Relaxed surfaces of Ti4TeSb3GaGe3 (Pm)

Miller indices refer to the conventional cell with roughly a = 7.0 Å, b = 3.7 Å, c = 8.9 Å, beta = 90.0°. A slab's termination, or an adsorbate's site, needn't be the most stable one. Unless it was free, the lattice is the bulk crystal's, which may come from another functional.

A (10-1) slab (2 Ga, 6 Ge, 6 Sb, 2 Te and 8 Ti atoms), relaxed in RPBE with the first 9 atoms held:
24
Lattice="3.7756 0 0 0 11.5123 0 0 0 24.9037" pbc="T T F"
Ti 0 10.958 10.224
Ge 1.888 1.492 10.52
Sb 0 4.591 11.282
Sb 1.888 9.598 11.993
Ti 0 7.497 12.053
Te 0 0.899 12.851
Ti 1.888 3.01 12.925
Sb 1.888 5.968 13.721
Ge 0 9.189 14.296
Te 0 5.018 7.143
Ti 1.888 6.973 7.726
Sb 1.888 9.909 8.117
Ge 0 1.807 8.811
Ti 1.888 3.915 9.188
Ga 0 8.236 9.306
Ge 1.888 6.57 10.24
Ga 0 4.065 14.727
Ti 1.888 11.243 14.711
Ge 1.888 2.392 15.667
Ti 0 6.781 15.776
Ge 1.888 8.875 16.051
Sb 0 0.65 16.814
Ti 0 3.605 17.319
Sb 1.888 5.565 17.593

A (10-1) slab (2 Ga, 6 Ge, 6 Sb, 2 Te and 8 Ti atoms), relaxed in RPBE with the first 12 atoms held:
24
Lattice="3.7756 0 0 0 11.5123 0 0 0 24.9037" pbc="T T F"
Te 0 5.018 5.893
Ti 1.888 6.973 6.476
Sb 1.888 9.909 6.867
Ge 0 1.807 7.561
Ti 1.888 3.915 7.938
Ga 0 8.236 8.056
Ge 1.888 6.57 8.99
Ti 0 10.958 8.974
Ge 1.888 1.492 9.27
Sb 0 4.591 10.032
Sb 1.888 9.598 10.743
Ti 0 7.497 10.803
Te 0 0.898 11.618
Ti 1.888 3.027 11.666
Sb 1.888 6.054 12.554
Ge 0 9.188 13.145
Ga 0 4.108 13.467
Ti 1.888 11.25 13.485
Ge 1.888 2.421 14.409
Ti 0 6.792 14.613
Ge 1.888 8.91 14.889
Sb 0 0.695 15.578
Ti 0 3.636 16.072
Sb 1.888 5.58 16.435

A (10-1) slab (2 Ga, 6 Ge, 6 Sb, 2 Te and 8 Ti atoms), relaxed in RPBE with the first 12 atoms held:
24
Lattice="3.7756 0 0 0 11.5123 0 0 0 24.9037" pbc="T T F"
Sb 1.888 5.565 6.061
Ti 0 3.605 6.334
Sb 0 0.65 6.84
Ge 1.888 8.875 7.602
Ti 0 6.781 7.878
Ge 1.888 2.392 7.986
Ga 0 4.065 8.927
Ti 1.888 11.243 8.943
Ge 0 9.189 9.357
Sb 1.888 5.968 9.932
Ti 1.888 3.01 10.729
Te 0 0.899 10.803
Ti 0 7.466 11.577
Sb 1.888 9.599 11.667
Sb 0 4.489 12.476
Ge 1.888 1.528 13.256
Ge 1.888 6.539 13.403
Ti 0 10.969 13.466
Ga 0 8.225 14.33
Ti 1.888 3.923 14.573
Ge 0 1.791 14.957
Sb 1.888 9.891 15.537
Ti 1.888 6.97 15.92
Te 0 5.045 16.587

A (10-1) slab with Cl added as an adsorbate (1 Cl, 4 Ga, 12 Ge, 12 Sb, 4 Te and 16 Ti atoms), relaxed in RPBE with the first 24 atoms held:
49
Lattice="7.5512 0 0 0 11.5123 0 0 0 24.9037" pbc="T T F"
Te 0 5.018 5.893
Te 3.776 5.018 5.893
Ti 1.888 6.973 6.476
Ti 5.663 6.973 6.476
Sb 1.888 9.909 6.867
Sb 5.663 9.909 6.867
Ge 0 1.807 7.561
Ge 3.776 1.807 7.561
Ti 1.888 3.915 7.938
Ti 5.663 3.915 7.938
Ga 0 8.236 8.056
Ga 3.776 8.236 8.056
Ge 1.888 6.57 8.99
Ge 5.663 6.57 8.99
Ti 0 10.958 8.974
Ti 3.776 10.958 8.974
Ge 1.888 1.492 9.27
Ge 5.663 1.492 9.27
Sb 0 4.591 10.032
Sb 3.776 4.591 10.032
Sb 1.888 9.598 10.743
Sb 5.663 9.598 10.743
Ti 0 7.497 10.803
Ti 3.776 7.497 10.803
Te 0.007 0.911 11.604
Te 3.768 0.914 11.603
Ti 1.887 3.037 11.713
Ti 5.664 3.025 11.671
Sb 1.888 5.998 12.487
Sb 5.664 6.039 12.531
Ge 3.782 9.191 13.119
Ge 7.545 9.192 13.12
Ti 5.662 11.263 13.438
Ga 3.785 4.107 13.548
Ga 7.542 4.104 13.548
Ti 1.889 11.259 13.471
Ge 1.89 2.405 14.445
Ge 5.662 2.395 14.374
Ti 0.083 6.814 14.537
Ti 3.693 6.814 14.536
Ge 1.889 8.906 14.854
Ge 5.663 8.927 14.884
Sb 0.011 0.619 15.536
Sb 3.766 0.615 15.543
Sb 1.888 5.203 16.174
Ti 4.116 3.504 16.271
Ti 7.21 3.506 16.271
Sb 5.663 5.817 16.252
Cl 5.664 2.811 18.085

A (10-1) slab with Cl added as an adsorbate (1 Cl, 4 Ga, 12 Ge, 12 Sb, 4 Te and 16 Ti atoms), relaxed in RPBE with the first 24 atoms held:
49
Lattice="7.5512 0 0 0 11.5123 0 0 0 24.9037" pbc="T T F"
Sb 1.888 5.565 6.061
Sb 5.663 5.565 6.061
Ti 0 3.605 6.334
Ti 3.776 3.605 6.334
Sb 0 0.65 6.84
Sb 3.776 0.65 6.84
Ge 1.888 8.875 7.602
Ge 5.663 8.875 7.602
Ti 0 6.781 7.878
Ti 3.776 6.781 7.878
Ge 1.888 2.392 7.986
Ge 5.663 2.392 7.986
Ga 0 4.065 8.927
Ga 3.776 4.065 8.927
Ti 1.888 11.243 8.943
Ti 5.663 11.243 8.943
Ge 0 9.189 9.357
Ge 3.776 9.189 9.357
Sb 1.888 5.968 9.932
Sb 5.663 5.968 9.932
Ti 1.888 3.01 10.729
Ti 5.663 3.01 10.729
Te 0 0.899 10.803
Te 3.776 0.899 10.803
Ti 3.776 7.447 11.618
Ti 0 7.457 11.59
Sb 1.894 9.579 11.644
Sb 5.657 9.579 11.644
Sb 0 4.489 12.486
Sb 3.776 4.525 12.459
Ge 1.894 1.489 13.236
Ge 5.657 1.489 13.236
Ti 0 10.938 13.411
Ti 3.776 10.926 13.439
Ge 1.863 6.529 13.487
Ge 5.688 6.529 13.487
Ga 0 8.221 14.276
Ga 3.776 8.166 14.382
Ti 1.937 3.88 14.547
Ti 5.615 3.88 14.547
Ge 0 1.73 14.925
Ge 3.776 1.763 14.944
Sb 1.903 9.914 15.451
Sb 5.648 9.914 15.451
Ti 1.637 7.034 16.132
Ti 5.914 7.034 16.132
Te 0 4.746 16.433
Te 3.776 5.226 16.543
Cl 0 7.832 17.866

A (10-1) slab with Cl added as an adsorbate (1 Cl, 4 Ga, 12 Ge, 12 Sb, 4 Te and 16 Ti atoms), relaxed in RPBE with the first 24 atoms held:
49
Lattice="7.5512 0 0 0 11.5123 0 0 0 24.9037" pbc="T T F"
Te 0 5.018 5.893
Te 3.776 5.018 5.893
Ti 1.888 6.973 6.476
Ti 5.663 6.973 6.476
Sb 1.888 9.909 6.867
Sb 5.663 9.909 6.867
Ge 0 1.807 7.561
Ge 3.776 1.807 7.561
Ti 1.888 3.915 7.938
Ti 5.663 3.915 7.938
Ga 0 8.236 8.056
Ga 3.776 8.236 8.056
Ge 1.888 6.57 8.99
Ge 5.663 6.57 8.99
Ti 0 10.958 8.974
Ti 3.776 10.958 8.974
Ge 1.888 1.492 9.27
Ge 5.663 1.492 9.27
Sb 0 4.591 10.032
Sb 3.776 4.591 10.032
Sb 1.888 9.598 10.743
Sb 5.663 9.598 10.743
Ti 0 7.497 10.803
Ti 3.776 7.497 10.803
Te 0 0.912 11.612
Te 3.776 0.908 11.609
Ti 1.896 3.029 11.694
Ti 5.655 3.028 11.694
Sb 1.89 6.029 12.519
Sb 5.661 6.029 12.521
Ge -0.001 9.198 13.115
Ge 3.776 9.191 13.124
Ti 5.661 11.248 13.449
Ga 0.001 4.112 13.542
Ga 3.775 4.058 13.505
Ti 1.89 11.247 13.45
Ge 1.874 2.374 14.459
Ge 5.677 2.374 14.458
Ti 3.777 6.801 14.55
Ti 7.549 6.831 14.562
Ge 1.887 8.908 14.864
Ge 5.664 8.909 14.866
Sb 0 0.545 15.525
Sb 3.776 0.629 15.573
Ti 3.78 3.57 16.106
Sb 1.869 5.514 16.237
Ti 7.549 3.435 16.328
Sb 5.681 5.522 16.257
Cl 0.011 2.961 18.536

A (10-1) slab (4 Ga, 12 Ge, 12 Sb, 4 Te and 16 Ti atoms), relaxed in RPBE with the first 24 atoms held:
48
Lattice="7.5512 0 0 0 11.5123 0 0 0 24.9037" pbc="T T F"
Te 0 5.018 5.893
Te 3.776 5.018 5.893
Ti 1.888 6.973 6.476
Ti 5.663 6.973 6.476
Sb 1.888 9.909 6.867
Sb 5.663 9.909 6.867
Ge 0 1.807 7.561
Ge 3.776 1.807 7.561
Ti 1.888 3.915 7.938
Ti 5.663 3.915 7.938
Ga 0 8.236 8.056
Ga 3.776 8.236 8.056
Ge 1.888 6.57 8.99
Ge 5.663 6.57 8.99
Ti 0 10.958 8.974
Ti 3.776 10.958 8.974
Ge 1.888 1.492 9.27
Ge 5.663 1.492 9.27
Sb 0 4.591 10.032
Sb 3.776 4.591 10.032
Sb 1.888 9.598 10.743
Sb 5.663 9.598 10.743
Ti 0 7.497 10.803
Ti 3.776 7.497 10.803
Te 0 0.898 11.619
Te 3.776 0.898 11.619
Ti 1.888 3.027 11.668
Ti 5.663 3.026 11.664
Sb 1.888 6.053 12.552
Sb 5.663 6.055 12.554
Ge 3.778 9.186 13.143
Ge 7.549 9.186 13.142
Ga 3.778 4.103 13.468
Ga 7.549 4.103 13.468
Ti 1.888 11.248 13.482
Ti 5.663 11.25 13.482
Ge 1.888 2.42 14.409
Ge 5.664 2.42 14.409
Ti 0.003 6.795 14.608
Ti 3.773 6.794 14.608
Ge 1.887 8.908 14.882
Ge 5.664 8.906 14.887
Sb 0 0.688 15.579
Sb 3.776 0.689 15.579
Ti 3.781 3.631 16.073
Ti 7.546 3.631 16.073
Sb 1.888 5.574 16.419
Sb 5.664 5.583 16.435
